Relaxed point defects in CdHg4S5 (R3m)

Each is one defect in a periodic cell, named by the atoms that it adds and removes. Nearby atoms may have rearranged, and its site needn't be the most stable one. Unless it was free, the lattice is the bulk crystal's, which may come from another functional.

One S vacancy (Cd7Hg28S34, charge +2), relaxed in r2SCAN:
69
Lattice="-8.373 -7.2513 0 2.0933 -10.8769 0 0 -2.4171 17.0687" pbc="T T T"
S -6.287 -18.182 2.522
S -4.136 -14.478 2.525
S -2.127 -10.905 2.504
S -6.29 -10.82 2.51
S -4.134 -7.264 2.51
S -0.026 -7.228 2.537
S -2.093 -3.633 2.541
Hg -6.257 -15.728 2.737
Hg -0.061 -12.099 3.323
Hg -4.263 -12.047 3.348
Hg -4.161 -4.885 3.349
Hg 0.037 -4.793 3.328
Hg -2.071 -8.541 3.358
Hg -6.207 -8.396 3.363
S -4.138 -12.125 5.924
S -0.036 -12.082 5.909
S -6.341 -8.49 5.934
S -2.132 -8.428 5.933
S -4.117 -4.845 5.928
S 0.008 -4.783 5.918
Hg -4.225 -9.698 6.794
Hg -2.082 -13.372 6.891
Hg -1.975 -6.035 6.89
Hg -0.104 -2.36 6.907
Hg -6.269 -12.69 7.074
Hg -0.532 -9.948 7.082
Hg -5.74 -6.348 7.053
S -4.211 -16.904 9.434
S -2.061 -13.246 9.405
S -4.187 -9.671 9.36
S -2.152 -6.042 9.405
S 0.016 -2.465 9.414
S -6.277 -13.303 9.454
S 0.017 -9.646 9.454
Hg -6.284 -18.211 10.275
Hg -4.111 -14.462 10.271
Hg -4.221 -7.299 10.349
Hg -0.071 -7.192 10.286
Hg -2.102 -3.635 10.307
Hg -6.231 -10.857 10.367
Hg -2.123 -10.837 10.362
S -6.277 -18.119 12.813
S -4.194 -14.509 12.81
S 0.005 -14.49 12.833
S 0.009 -7.262 12.818
S -6.283 -10.867 12.875
S -2.098 -10.88 12.871
S -4.189 -7.251 12.86
Hg -6.274 -15.716 13.697
Hg -2.091 -15.693 13.667
Hg -4.192 -12.114 13.692
Hg 0.021 -12.079 13.695
Hg -2.081 -8.451 13.69
Hg -6.296 -8.444 13.715
Hg -0.013 -4.856 13.672
S -2.064 -15.693 16.228
S -4.187 -12.089 16.248
S -2.115 -8.447 16.245
S 0 -4.868 16.231
S -6.277 -15.725 16.257
S 0.017 -12.074 16.26
S -6.293 -8.45 16.275
Cd -4.141 -16.892 17
Cd -6.272 -13.306 17.014
Cd -2.084 -13.282 17.007
Cd -4.197 -9.675 17.011
Cd -0.033 -9.648 17.013
Cd 0 -2.469 16.997
Cd -2.092 -6.044 17.051

One S vacancy (Cd7Hg28S34, charge -2), loosely relaxed in r2SCAN:
69
Lattice="-8.373 -7.2513 0 2.0933 -10.8769 0 0 -2.4171 17.0687" pbc="T T T"
Cd -0.002 -7.253 0.014
S -6.252 -18.134 2.482
S -4.187 -14.53 2.483
S -6.275 -10.881 2.506
S -2.103 -10.872 2.539
S -4.184 -7.251 2.457
S -2.094 -3.609 2.513
S -0.014 -7.242 2.578
Hg -6.283 -15.732 3.395
Hg -4.194 -12.118 3.378
Hg 0.016 -12.063 3.393
Hg -6.258 -8.467 3.395
Hg -2.115 -8.459 3.439
Hg -4.185 -4.847 3.389
Hg 0.001 -4.807 3.412
S -6.291 -15.735 5.961
S -4.168 -12.092 5.952
S -0.007 -12.069 5.963
S -6.264 -8.469 5.95
S -2.033 -8.488 6.014
S -4.168 -4.843 5.951
S 0.023 -4.818 5.968
Hg -6.261 -13.309 6.843
Hg -4.191 -16.924 6.873
Hg -2.086 -13.311 6.892
Hg -4.174 -9.666 6.871
Hg -2.072 -6.047 6.854
Hg -0.017 -2.393 6.886
Hg 0.052 -9.703 7.053
S -4.188 -16.953 9.392
S -6.261 -13.355 9.393
S -2.093 -13.3 9.442
S -4.153 -9.674 9.422
S -2.01 -6.01 9.414
S 0.033 -2.384 9.407
S 0.24 -9.829 9.575
Hg -4.152 -14.566 10.333
Hg -6.293 -10.947 10.254
Hg -1.997 -10.818 10.326
Hg 0.014 -7.391 10.31
Hg -4.145 -7.208 10.257
Hg -2.027 -3.59 10.348
Hg -5.827 -18.381 11.043
S -6.307 -10.873 12.815
S -4.14 -7.073 12.823
S -4.448 -14.762 12.886
S 0.01 -14.113 12.899
S -2.254 -10.971 12.872
S -0.046 -7.207 12.857
Hg -6.515 -8.236 13.242
Hg -0.123 -4.771 13.547
Hg -6.642 -16.376 13.611
Hg -2.057 -15.462 13.583
Hg -4.365 -12.324 13.609
Hg 0.28 -11.407 13.62
Hg -2.175 -8.508 13.593
S -6.313 -8.431 15.972
S -6.298 -15.715 16.238
S -2.106 -15.691 16.214
S -4.203 -12.087 16.221
S -2.101 -8.457 16.232
S -0.009 -4.814 16.198
S -0.01 -12.073 16.258
Cd -4.255 -9.631 16.925
Cd -6.254 -20.506 16.965
Cd -4.207 -16.953 16.963
Cd -6.301 -13.306 16.994
Cd -2.092 -13.278 17.033
Cd -2.096 -6.026 17.003

One S vacancy (Cd7Hg28S34, charge -1, atomic moments summing to 0.7 μB), relaxed in r2SCAN:
69
Lattice="-8.373 -7.2513 0 2.0933 -10.8769 0 0 -2.4171 17.0687" pbc="T T T"
Cd -0.013 -7.237 0.007
S -6.265 -18.13 2.488
S -4.192 -14.519 2.482
S -6.277 -10.894 2.483
S -2.086 -10.857 2.506
S -4.194 -7.252 2.483
S -2.106 -3.616 2.542
S -0.007 -7.23 2.565
Hg -6.284 -15.726 3.4
Hg -4.178 -12.101 3.363
Hg 0.007 -12.064 3.404
Hg -6.273 -8.481 3.386
Hg -2.107 -8.456 3.433
Hg -4.201 -4.847 3.414
Hg 0.004 -4.799 3.435
S -4.165 -12.089 5.939
S -6.282 -15.73 5.973
S -0.003 -12.078 5.98
S -6.258 -8.471 5.957
S -2.027 -8.481 6.01
S -4.201 -4.865 5.986
S 0.023 -4.779 6.001
Hg -6.26 -13.301 6.827
Hg -2.065 -6.042 6.83
Hg -4.214 -16.95 6.924
Hg -2.089 -13.32 6.87
Hg -4.161 -9.674 6.855
Hg 0.003 -2.351 6.939
Hg 0.056 -9.705 7.021
S -6.264 -13.341 9.39
S -2.09 -13.306 9.433
S -4.151 -9.667 9.417
S -2.019 -6.005 9.41
S -4.255 -16.999 9.479
S 0.044 -2.286 9.499
S 0.213 -9.813 9.571
Hg -6.289 -10.939 10.209
Hg -4.139 -7.206 10.229
Hg -4.144 -14.571 10.292
Hg -2.021 -10.833 10.303
Hg 0.007 -7.368 10.287
Hg -2.017 -3.583 10.309
Hg -6.035 -18.247 11.121
S -6.336 -10.853 12.795
S -4.181 -7.089 12.812
S -4.416 -14.692 12.863
S 0.048 -14.211 12.885
S -2.164 -10.962 12.866
S -0.005 -7.293 12.852
Hg -6.473 -8.279 13.321
Hg -6.508 -16.39 13.509
Hg -2.072 -15.47 13.607
Hg -4.337 -12.24 13.628
Hg 0.324 -11.569 13.557
Hg -2.188 -8.495 13.614
Hg -0.084 -4.859 13.604
S -6.324 -8.425 16.01
S -6.312 -15.755 16.123
S -2.106 -15.679 16.218
S -4.213 -12.083 16.222
S 0.019 -12.042 16.176
S -2.119 -8.453 16.234
S -0.016 -4.83 16.219
Cd -6.267 -20.516 16.982
Cd -4.215 -16.928 16.975
Cd -6.302 -13.348 16.971
Cd -2.074 -13.252 16.998
Cd -4.261 -9.631 16.963
Cd -2.114 -6.031 17.04

One Hg vacancy (Cd7Hg27S35, charge -2), relaxed in r2SCAN:
69
Lattice="-8.373 -7.2513 0 2.0933 -10.8769 0 0 -2.4171 17.0687" pbc="T T T"
S -6.278 -18.128 2.53
S -4.187 -14.499 2.533
S -6.276 -10.875 2.526
S -2.092 -10.881 2.534
S -4.186 -7.254 2.531
S 0.003 -7.251 2.534
S -2.093 -3.622 2.53
Hg -6.277 -15.716 3.443
Hg -4.188 -12.085 3.441
Hg 0.006 -12.083 3.449
Hg -6.282 -8.462 3.446
Hg -2.092 -8.464 3.433
Hg -4.186 -4.835 3.428
Hg 0.003 -4.833 3.429
S -6.275 -15.731 5.977
S -4.185 -12.085 5.987
S 0.018 -12.075 5.981
S -6.294 -8.451 5.978
S -2.08 -8.473 5.983
S -4.196 -4.836 5.979
S 0.011 -4.818 5.978
Hg -6.283 -13.324 6.897
Hg -2.063 -13.283 6.895
Hg -4.211 -9.654 6.895
Hg -2.087 -6.045 6.872
Hg -4.172 -16.916 7.007
Hg -0.002 -9.659 7.013
Hg -0.001 -2.426 7.011
S -6.281 -13.294 9.44
S -2.111 -13.301 9.443
S -4.175 -9.671 9.44
S -2.084 -6.027 9.432
S -4.403 -17.06 9.485
S 0.231 -9.81 9.489
S 0.015 -2.169 9.486
Hg -4.18 -14.673 10.177
Hg -6.406 -10.831 10.181
Hg -1.966 -10.796 10.176
Hg -0.029 -7.421 10.177
Hg -4.3 -7.165 10.181
Hg -1.949 -3.538 10.186
S -6.278 -18.137 12.563
S -4.217 -14.508 12.809
S -0.017 -14.484 12.813
S -6.267 -10.855 12.809
S -2.076 -10.892 12.81
S -4.187 -7.271 12.809
S 0.026 -7.243 12.807
Hg -6.286 -15.874 13.598
Hg -2.109 -15.722 13.607
Hg -4.18 -12.09 13.614
Hg 0.131 -12.007 13.612
Hg -2.069 -8.465 13.61
Hg -6.4 -8.384 13.607
Hg 0.001 -4.814 13.606
S -6.282 -15.709 16.223
S -2.097 -15.714 16.23
S -4.186 -12.085 16.235
S -0.003 -12.087 16.233
S -6.276 -8.46 16.23
S -2.088 -8.458 16.233
S -0.002 -4.83 16.23
Cd -4.193 -16.921 17.044
Cd -6.282 -13.295 17.037
Cd -2.094 -13.299 17.045
Cd -8.371 -9.665 17.044
Cd -4.182 -9.667 17.042
Cd 0.006 -9.671 17.046
Cd -2.093 -6.042 17.042

One Hg vacancy (Cd7Hg27S35, charge -1, atomic moments summing to 0.7 μB), relaxed in r2SCAN:
69
Lattice="-8.373 -7.2513 0 2.0933 -10.8769 0 0 -2.4171 17.0687" pbc="T T T"
S -6.28 -18.129 2.534
S -4.188 -14.5 2.539
S -6.276 -10.876 2.53
S -2.092 -10.88 2.536
S -4.184 -7.255 2.534
S 0.004 -7.249 2.543
S -2.095 -3.623 2.538
Hg -6.274 -15.719 3.435
Hg -4.185 -12.086 3.429
Hg 0.006 -12.086 3.437
Hg -6.28 -8.463 3.426
Hg -2.088 -8.467 3.421
Hg -4.187 -4.841 3.42
Hg 0.006 -4.831 3.419
S -6.28 -15.736 5.98
S -4.187 -12.085 5.987
S 0.018 -12.075 5.981
S -6.296 -8.451 5.972
S -2.083 -8.474 5.982
S -4.199 -4.835 5.983
S 0.01 -4.817 5.981
Hg -6.274 -13.334 6.874
Hg -2.06 -13.286 6.876
Hg -4.208 -9.658 6.879
Hg -2.082 -6.05 6.852
Hg -4.171 -16.927 6.986
Hg -0.005 -9.669 7.002
Hg 0.008 -2.427 6.988
S -6.291 -13.295 9.43
S -2.107 -13.292 9.433
S -4.177 -9.671 9.436
S -2.087 -6.031 9.424
S -4.37 -17.016 9.474
S 0.218 -9.802 9.482
S 0.001 -2.218 9.474
Hg -4.181 -14.624 10.211
Hg -6.393 -10.832 10.199
Hg -1.972 -10.785 10.196
Hg -0.027 -7.416 10.195
Hg -4.298 -7.17 10.198
Hg -1.984 -3.559 10.214
S -6.271 -18.14 12.542
S -4.22 -14.509 12.813
S -0.014 -14.48 12.815
S -6.267 -10.852 12.807
S -2.073 -10.896 12.808
S -4.186 -7.27 12.807
S 0.027 -7.246 12.805
Hg -6.294 -15.89 13.619
Hg -2.111 -15.719 13.622
Hg -4.183 -12.082 13.629
Hg 0.143 -11.993 13.628
Hg -2.071 -8.466 13.626
Hg -6.408 -8.373 13.627
Hg 0.002 -4.816 13.621
S -6.281 -15.709 16.223
S -2.096 -15.714 16.229
S -4.186 -12.086 16.233
S -0.003 -12.084 16.23
S -6.275 -8.46 16.229
S -2.088 -8.458 16.233
S -0.003 -4.829 16.228
Cd -4.192 -16.921 17.049
Cd -6.283 -13.293 17.037
Cd -2.093 -13.3 17.044
Cd -8.372 -9.664 17.046
Cd -4.181 -9.669 17.042
Cd -2.093 -6.043 17.047
Cd 0.005 -9.669 17.053

One Cd vacancy (Cd6Hg28S35, charge -2), relaxed in r2SCAN:
69
Lattice="-8.373 -7.2513 0 2.0933 -10.8769 0 0 -2.4171 17.0687" pbc="T T T"
S -6.276 -18.142 2.276
S -4.215 -14.508 2.539
S -6.267 -10.859 2.536
S -2.08 -10.896 2.543
S -4.192 -7.275 2.539
S 0.026 -7.245 2.538
S -2.11 -3.614 2.539
Hg -6.284 -15.886 3.309
Hg -4.184 -12.093 3.349
Hg 0.138 -12.013 3.32
Hg -2.073 -8.465 3.334
Hg -6.41 -8.387 3.333
Hg -4.201 -4.848 3.334
Hg 0.004 -4.819 3.336
S -6.28 -15.705 5.924
S -0.006 -12.09 5.931
S -6.273 -8.461 5.938
S -2.085 -8.46 5.942
S -4.193 -4.838 5.942
S -0.002 -4.827 5.942
S -4.188 -12.086 5.951
Hg -4.199 -16.923 6.81
Hg -6.285 -13.295 6.808
Hg -2.093 -13.301 6.81
Hg -4.177 -9.667 6.808
Hg 0.016 -9.678 6.802
Hg -2.094 -6.043 6.802
Hg 0 -2.406 6.808
S -4.192 -16.916 9.383
S -6.279 -13.29 9.38
S -2.095 -13.298 9.382
S -4.189 -9.668 9.379
S 0.004 -9.671 9.375
S -2.092 -6.036 9.375
S 0 -2.416 9.374
Hg -6.281 -18.135 10.301
Hg -4.19 -14.502 10.295
Hg -6.285 -10.876 10.298
Hg -2.092 -10.879 10.278
Hg -0.001 -7.256 10.279
Hg -4.185 -7.248 10.276
Hg -2.088 -3.622 10.297
S -6.282 -18.164 12.83
S -4.19 -14.5 12.842
S 0.026 -14.481 12.826
S -6.309 -10.856 12.828
S -2.083 -10.888 12.824
S -4.204 -7.251 12.823
S 0.009 -7.225 12.824
Hg -6.295 -15.759 13.715
Hg -2.052 -15.7 13.714
Hg -4.22 -12.056 13.719
Hg -2.088 -8.456 13.703
Hg -0.011 -12.08 13.898
Hg -6.277 -8.456 13.895
Hg -0.004 -4.826 13.893
S -6.273 -15.716 16.271
S -2.094 -15.693 16.272
S -4.202 -12.084 16.274
S -2.089 -8.455 16.267
S 0.135 -12.171 16.358
S -6.416 -8.532 16.355
S -0.001 -4.672 16.353
Cd -4.164 -17.006 17.018
Cd -6.373 -13.268 17.019
Cd -2.032 -13.226 17.025
Cd -0.002 -9.764 17.019
Cd -4.261 -9.616 17.021
Cd -2.013 -5.995 17.018

One interstitial S atom (Cd7Hg28S36, charge -2), loosely relaxed in r2SCAN:
71
Lattice="-8.373 -7.2513 0 2.0933 -10.8769 0 0 -2.4171 17.0687" pbc="T T T"
Cd 0.075 -7.248 0.032
Cd -2.069 -3.667 0.031
Cd -4.291 -14.543 0.066
Cd 1.931 -10.912 0.087
S -4.218 -7.233 2.369
S -6.268 -10.828 2.481
S -2.129 -10.847 2.491
S -4.209 -14.446 2.608
S 2.017 -10.902 2.631
S 0.014 -7.243 2.579
S -2.116 -3.575 2.581
Hg -6.253 -8.401 3.349
Hg -2.161 -8.401 3.301
Hg -4.201 -4.883 3.313
Hg 0.016 -4.792 3.298
Hg -6.275 -15.725 3.391
Hg -4.208 -12.02 3.435
Hg -0.103 -12.054 3.481
S -6.344 -15.672 5.943
S -6.291 -8.433 5.908
S -2.092 -8.426 5.866
S -4.2 -4.844 5.874
S 0.07 -4.797 5.865
S -0.042 -12.104 6.012
S -4.181 -12.024 5.977
Hg -2.038 -5.969 6.738
Hg -4.239 -16.85 6.756
Hg -2.161 -13.351 6.845
Hg -0.043 -9.667 6.813
Hg -4.17 -9.55 6.8
Hg 0.013 -2.417 6.808
Hg -6.276 -13.251 6.87
S -4.215 -17.066 9.249
S -2.071 -6.076 9.204
S -6.052 -13.49 9.375
S -2.084 -13.442 9.374
S -4.232 -9.886 9.353
S -0.118 -9.691 9.354
S 0.036 -2.456 9.352
Hg 0.04 -7.16 9.953
Hg -6.355 -18.107 10.074
Hg -6.421 -11.186 10.264
Hg -2.081 -11.117 10.314
Hg -2.009 -3.726 10.307
Hg -4.304 -7.78 10.484
Hg -3.875 -14.948 10.582
S -3.861 -5.823 11.758
S 0.039 -7.083 12.63
S -6.425 -17.93 12.701
S -6.364 -10.74 12.731
S -2.009 -10.725 12.783
S -0.007 -14.391 12.864
S -4.208 -14.301 12.974
Hg -2.064 -7.969 13.344
Hg -6.431 -8.004 13.4
Hg -4.191 -11.758 13.541
Hg -6.303 -15.501 13.671
Hg -0.069 -12.076 13.666
Hg -0.013 -4.649 13.662
Hg -2.258 -16.093 14.03
S -4.243 -8.325 14.26
S -6.272 -15.643 16.241
S -4.237 -11.984 16.171
S -0.047 -4.815 16.237
S -0.067 -12.056 16.252
S -2.143 -15.703 16.415
S -6.565 -8.439 16.395
S -1.919 -8.435 16.366
Cd -4.233 -9.478 16.773
Cd -6.282 -13.213 16.991
Cd -2.194 -13.191 16.995

One interstitial S atom (Cd7Hg28S36, charge -1, atomic moments summing to 0.7 μB), loosely relaxed in r2SCAN:
71
Lattice="-8.373 -7.2513 0 2.0933 -10.8769 0 0 -2.4171 17.0687" pbc="T T T"
Cd -2.153 -10.752 0.02
Cd 1.938 -10.936 0.085
Cd 0.081 -7.202 0.065
S -4.21 -14.492 2.503
S -6.247 -10.816 2.482
S -4.197 -7.225 2.451
S -2.129 -3.593 2.536
S 2.01 -10.893 2.622
S -2.124 -10.831 2.564
S 0.037 -7.211 2.599
Hg -6.278 -8.393 3.339
Hg -2.106 -8.39 3.33
Hg 0.019 -4.743 3.286
Hg -6.258 -15.719 3.411
Hg -4.206 -12.101 3.361
Hg -4.221 -4.84 3.354
Hg -0.092 -12.094 3.469
S -4.185 -12.106 5.925
S -6.308 -8.438 5.913
S -2.079 -8.434 5.897
S -4.222 -4.836 5.906
S 0.088 -4.767 5.851
S -6.3 -15.707 5.968
S -0.023 -12.09 6.012
Hg -4.182 -9.647 6.61
Hg -2.027 -5.958 6.628
Hg -4.207 -16.915 6.835
Hg -6.292 -13.288 6.83
Hg -2.115 -13.332 6.839
Hg -0.023 -9.66 6.83
Hg 0.006 -2.417 6.848
S -2.005 -6.011 9.114
S -4.268 -9.892 9.221
S -4.195 -17.022 9.36
S -6.216 -13.374 9.374
S -2.091 -13.358 9.389
S -0.068 -9.648 9.383
S -0.065 -2.425 9.393
Hg -6.341 -18.118 10.185
Hg -6.429 -10.991 10.219
Hg -2.099 -10.958 10.222
Hg -4.244 -7.706 10.212
Hg -0.052 -7.171 10.196
Hg -4.123 -14.663 10.262
Hg -2.127 -3.766 10.334
S -3.282 -6.239 11.815
S -6.362 -18.019 12.771
S -4.218 -14.422 12.809
S -6.355 -10.899 12.772
S -2.145 -10.786 12.77
S 0.027 -7.214 12.778
S -0.017 -14.302 12.886
Hg -6.519 -8.501 13.567
Hg -2.113 -8.343 13.562
Hg -6.288 -15.621 13.721
Hg -4.209 -11.994 13.66
Hg -0.06 -11.94 13.736
Hg -0.13 -4.795 13.666
Hg -2.23 -15.687 13.754
S -4.391 -7.477 14.235
S -4.218 -11.972 16.218
S -0.054 -4.842 16.24
S -6.229 -15.659 16.264
S -2.107 -15.574 16.344
S -0.043 -12.013 16.291
S -1.974 -8.465 16.328
S -6.5 -8.516 16.38
Cd -4.219 -9.495 16.92
Cd -4.151 -16.958 16.997
Cd -6.282 -13.224 17.001
Cd -2.153 -6.059 17.039

One interstitial Hg atom (Cd7Hg29S35, charge +2), relaxed in r2SCAN:
71
Lattice="-8.373 -7.2513 0 2.0933 -10.8769 0 0 -2.4171 17.0687" pbc="T T T"
Cd 2.063 -10.893 0.021
Cd -4.181 -7.275 0.02
Cd 0.029 -7.274 0.003
S -4.181 -14.473 2.525
S -6.26 -10.862 2.504
S -2.121 -10.875 2.52
S -0.02 -7.231 2.532
S -2.106 -3.589 2.501
S -6.309 -18.122 2.556
S -4.188 -7.245 2.558
Hg -6.283 -15.687 3.276
Hg -6.296 -8.458 3.307
Hg -2.091 -8.472 3.338
Hg -4.177 -4.817 3.319
Hg -0.001 -4.797 3.262
Hg -4.2 -12.082 3.396
Hg -0.037 -12.07 3.367
S 0.051 -4.749 5.844
S -6.363 -15.631 5.859
S -0.053 -12.064 5.937
S -6.318 -8.426 5.907
S -2.054 -8.411 5.931
S -4.187 -4.802 5.914
S -4.202 -12.033 5.973
Hg -4.273 -16.862 6.496
Hg -4.178 -9.558 6.555
Hg -2.006 -5.963 6.577
Hg -6.295 -13.255 6.738
Hg 0.018 -9.667 6.747
Hg -0.054 -2.375 6.698
Hg -2.132 -13.273 6.777
S -4.455 -16.691 9.189
S -6.468 -13.31 9.312
S -4.158 -9.951 9.265
S 0.047 -9.755 9.328
Hg -4.214 -6.019 9.334
S -1.867 -5.955 9.253
S 0.073 -2.345 9.279
S -2.085 -13.425 9.357
Hg -1.931 -11.062 10.221
Hg -6.403 -10.972 10.249
Hg -1.935 -3.515 10.24
Hg -4.339 -14.224 10.267
Hg -6.25 -18.205 10.36
Hg 0.073 -7.513 10.39
Hg -4.138 -8.45 11.07
S -4.229 -14.46 12.78
S -2.075 -10.864 12.777
S -6.267 -10.842 12.789
S -2.026 -3.593 12.765
S -6.259 -18.105 12.853
S -0.004 -7.225 12.86
S -4.17 -7.228 13.077
Hg -6.272 -15.695 13.736
Hg -2.077 -15.431 13.652
Hg 0.002 -12.069 13.714
Hg -4.171 -12.039 13.698
Hg 0.039 -4.795 13.723
Hg -1.965 -8.528 13.848
Hg -6.374 -8.501 13.857
S -2.091 -15.71 16.179
S -4.175 -12.081 16.23
S -0.006 -12.094 16.246
S 0.009 -4.832 16.248
S -6.273 -15.709 16.26
S -2.08 -8.468 16.342
S -6.292 -8.467 16.355
Cd -6.262 -13.288 17.034
Cd -2.098 -13.312 17.048
Cd -2.096 -6.019 17.029
Cd -4.168 -16.894 17.052

One interstitial Cd atom (Cd8Hg28S35, charge +2), relaxed in r2SCAN:
71
Lattice="-8.373 -7.2513 0 2.0933 -10.8769 0 0 -2.4171 17.0687" pbc="T T T"
Cd -4.194 -14.5 0.016
Cd -6.283 -10.879 0
Cd 2.088 -10.878 0
Cd -4.194 -7.257 0.026
Cd -0.007 -7.256 0.005
Cd -2.094 -3.626 0.019
S -6.28 -18.129 2.549
S -6.283 -10.88 2.546
S -2.098 -10.88 2.546
S -4.202 -14.491 2.574
S -4.191 -7.27 2.583
S -0.005 -7.255 2.554
S -2.075 -3.622 2.576
Hg -4.184 -4.836 3.21
Hg -0.006 -12.071 3.347
Hg -6.291 -15.726 3.355
Hg -4.188 -12.068 3.365
Hg -6.3 -8.476 3.358
Hg -2.077 -8.472 3.364
Hg 0.022 -4.853 3.367
S -6.308 -15.685 5.937
S -4.238 -12.064 5.943
S 0.05 -12.076 5.934
S -6.289 -8.508 5.938
S -2.111 -8.52 5.948
S 0.04 -4.826 5.945
S -4.187 -4.826 5.974
Hg -4.337 -17.025 6.712
Hg -2.098 -13.077 6.713
Hg -1.936 -6.147 6.694
Hg -6.268 -13.313 6.813
Hg -4.208 -9.662 6.804
Hg 0.008 -9.672 6.755
Hg -0.01 -2.443 6.789
Cd -4.167 -4.823 8.547
S 0.025 -9.68 9.34
S -4.195 -16.895 9.406
S -6.333 -13.262 9.368
S -2.061 -13.279 9.409
S -4.199 -9.745 9.363
S -2.087 -6.084 9.408
S 0.075 -2.404 9.352
Hg -6.427 -18.243 10.383
Hg -4.303 -14.325 10.413
Hg -6.275 -10.894 10.365
Hg -2.069 -10.642 10.378
Hg -4.249 -7.449 10.394
Hg 0.171 -7.38 10.389
Hg -1.872 -3.601 10.401
S -6.252 -18.097 12.866
S -4.193 -14.504 12.895
S -0.015 -14.493 12.884
S -6.292 -10.88 12.873
S -2.087 -10.909 12.859
S -4.185 -7.255 12.883
S -0.047 -7.247 12.871
Hg -2.101 -15.722 13.746
Hg 0.044 -12.071 13.742
Hg -6.317 -15.674 13.755
Hg -4.202 -12.082 13.753
Hg -6.271 -8.472 13.76
Hg -2.118 -8.511 13.766
Hg -0.018 -4.827 13.753
S -6.287 -15.714 16.29
S -2.097 -15.718 16.287
S -4.19 -12.081 16.29
S -0.006 -12.085 16.28
S -6.283 -8.457 16.298
S -2.104 -8.46 16.3
S -0.006 -4.836 16.29
Cd -2.097 -13.3 17.064

S in place of one Hg atom (Cd7Hg27S36, charge +2), loosely relaxed in r2SCAN:
70
Lattice="-8.373 -7.2513 0 2.0933 -10.8769 0 0 -2.4171 17.0687" pbc="T T T"
S -6.329 -18.145 2.546
S -4.235 -14.565 2.512
S -6.354 -10.858 2.522
S -2.096 -10.863 2.539
S -0.05 -7.269 2.51
S -4.224 -7.199 2.502
S -2.065 -3.647 2.52
Hg -4.226 -12.11 2.808
Hg -6.271 -8.425 3.322
Hg -2.176 -8.417 3.347
Hg -6.364 -15.739 3.377
Hg -0.023 -12.149 3.382
Hg -4.158 -4.764 3.364
Hg -0.006 -4.908 3.46
S -6.38 -15.643 5.917
S -2.156 -8.556 5.923
S -6.415 -8.425 5.906
S -4.253 -4.924 5.934
S -0.117 -12.083 5.955
S -0.014 -4.885 5.971
S -4.432 -12.287 6.633
Hg -2.072 -6.123 6.691
Hg -0.101 -2.512 6.682
Hg -4.376 -16.83 6.775
Hg 0.018 -9.676 6.777
Hg -1.849 -13.595 7.022
Hg -4.344 -9.197 6.961
S -6.014 -13.185 7.339
S -4.174 -16.965 9.337
S 0.048 -9.67 9.339
S -2.081 -5.993 9.297
S 0.032 -2.386 9.297
S -6.086 -13.251 9.366
S -4.091 -9.617 9.412
S -1.969 -13.314 9.496
Hg -6.275 -18.122 10.29
Hg -2.001 -10.883 10.27
Hg -0.203 -7.349 10.264
Hg -4.121 -7.155 10.306
Hg -3.882 -14.703 10.375
Hg -6.241 -10.483 10.358
Hg -1.887 -3.654 10.359
S -6.259 -18.155 12.811
S -4.197 -14.49 12.845
S -6.262 -10.915 12.81
S -2.06 -10.837 12.805
S -4.18 -7.242 12.828
S 0.059 -7.224 12.762
S -0.007 -14.512 12.858
Hg -6.28 -15.761 13.688
Hg -2.109 -15.716 13.741
Hg -4.111 -12.056 13.682
Hg 0.006 -12.082 13.69
Hg -6.258 -8.491 13.687
Hg -2.044 -8.408 13.669
Hg -0.01 -4.834 13.705
S -6.285 -15.705 16.237
S -4.196 -12.095 16.237
S 0.003 -12.071 16.237
S -6.295 -8.494 16.23
S -2.099 -8.455 16.217
S -0.025 -4.825 16.241
S -2.113 -15.705 16.281
Cd -4.206 -16.965 17.002
Cd -6.313 -13.282 17.014
Cd -2.078 -13.27 17.03
Cd -4.182 -9.675 17.014
Cd -0.009 -9.655 17.03
Cd -2.107 -6.054 17.037
Cd 2.073 -13.295 17.062

S in place of one Hg atom (Cd7Hg27S36, charge +1, atomic moments summing to 0.7 μB), loosely relaxed in r2SCAN:
70
Lattice="-8.373 -7.2513 0 2.0933 -10.8769 0 0 -2.4171 17.0687" pbc="T T T"
Cd -2.08 -10.854 0.019
S 2.042 -10.977 2.495
S -0.067 -7.295 2.464
S -4.237 -7.2 2.513
S -2.106 -3.666 2.502
S -4.293 -14.59 2.553
S -6.367 -10.879 2.55
S -2.125 -10.881 2.589
Hg -4.246 -12.148 2.904
Hg -6.448 -15.876 3.394
Hg -0.032 -12.173 3.414
Hg -6.252 -8.449 3.379
Hg -2.175 -8.404 3.377
Hg -4.199 -4.748 3.403
Hg -0.06 -4.938 3.456
S -6.439 -15.577 5.867
S -2.201 -8.588 5.935
S -6.467 -8.455 5.936
S -0.003 -5.011 5.941
S -0.111 -12.125 5.971
S -4.321 -4.961 5.95
Hg -2.115 -6.136 6.626
Hg -0.139 -2.66 6.63
Hg -4.517 -16.853 6.727
S -4.292 -12.126 6.681
Hg 0.034 -9.681 6.682
Hg -1.92 -13.601 6.968
Hg -4.393 -9.299 6.966
S -5.834 -13.07 7.503
S -4.159 -16.929 9.302
S 0.066 -9.664 9.29
S -2.033 -5.947 9.268
S 0.063 -2.358 9.262
S -1.94 -13.316 9.479
S -5.937 -13.086 9.535
S -4.069 -9.529 9.457
Hg -2.011 -10.886 10.192
Hg -0.211 -7.368 10.226
Hg -6.244 -18.103 10.253
Hg -4.086 -7.065 10.279
Hg -1.845 -3.609 10.343
Hg -3.874 -14.683 10.377
Hg -6.226 -10.478 10.352
S 0.066 -7.219 12.736
S -6.259 -18.141 12.788
S -6.246 -10.865 12.839
S -2.052 -10.833 12.768
S -4.162 -7.203 12.814
S -2.084 -3.634 12.848
S -4.174 -14.479 12.865
Hg -2.036 -8.417 13.643
Hg -6.264 -15.751 13.677
Hg 0.005 -12.082 13.667
Hg -4.097 -12.036 13.685
Hg -6.236 -8.44 13.684
Hg 0.025 -4.829 13.682
Hg -2.093 -15.699 13.769
S -6.282 -15.707 16.231
S -4.193 -12.101 16.25
S -0.009 -12.087 16.225
S -6.295 -8.48 16.236
S -2.114 -8.463 16.193
S -0.02 -4.856 16.227
S -2.124 -15.701 16.307
Cd -4.188 -9.685 17.034
Cd -0.014 -9.662 17
Cd -2.114 -6.065 17.027
Cd -0.02 -2.44 17.027
Cd -4.213 -16.964 17.058
Cd -6.305 -13.293 17.053
